Relaxed crystal structures

Ac2Ni2I (P-6m2), relaxed in r2SCAN+rVV10:
{"group": "P-6m2", "cell": {"a": 4.187, "c": 9.234}, "sites": [["Ac", "2g", 0, 0, 0.2071], ["Ni", "1c", "1/3", "2/3", 0], ["Ni", "1e", "2/3", "1/3", 0], ["I", "1d", "1/3", "2/3", 0.5]]}

CsNi2Te2 (I4/mmm), relaxed in r2SCAN+rVV10:
{"group": "I4/mmm", "cell": {"a": 3.951, "c": 16.562}, "sites": [["Cs", "2a", 0, 0, 0], ["Ni", "4d", 0, 0.5, 0.25], ["Te", "4e", 0, 0, 0.3458]]}

Ac2Ni2I (R-3m), relaxed in PBE:
{"group": "R-3m", "cell": {"a": 4.235, "c": 27.964}, "sites": [["Ac", "6c", 0, 0, 0.4313], ["Ni", "6c", 0, 0, 0.1666], ["I", "3a", 0, 0, 0]]}

Ac2Ni2Br (P-6m2), relaxed in r2SCAN+rVV10:
{"group": "P-6m2", "cell": {"a": 4.141, "c": 8.9}, "sites": [["Ac", "2g", 0, 0, 0.2173], ["Ni", "1c", "1/3", "2/3", 0], ["Ni", "1e", "2/3", "1/3", 0], ["Br", "1d", "1/3", "2/3", 0.5]]}

Ac2Ni2Cl (P-6m2), relaxed in r2SCAN+rVV10:
{"group": "P-6m2", "cell": {"a": 4.121, "c": 8.621}, "sites": [["Ac", "2g", 0, 0, 0.2252], ["Ni", "1c", "1/3", "2/3", 0], ["Ni", "1e", "2/3", "1/3", 0], ["Cl", "1d", "1/3", "2/3", 0.5]]}
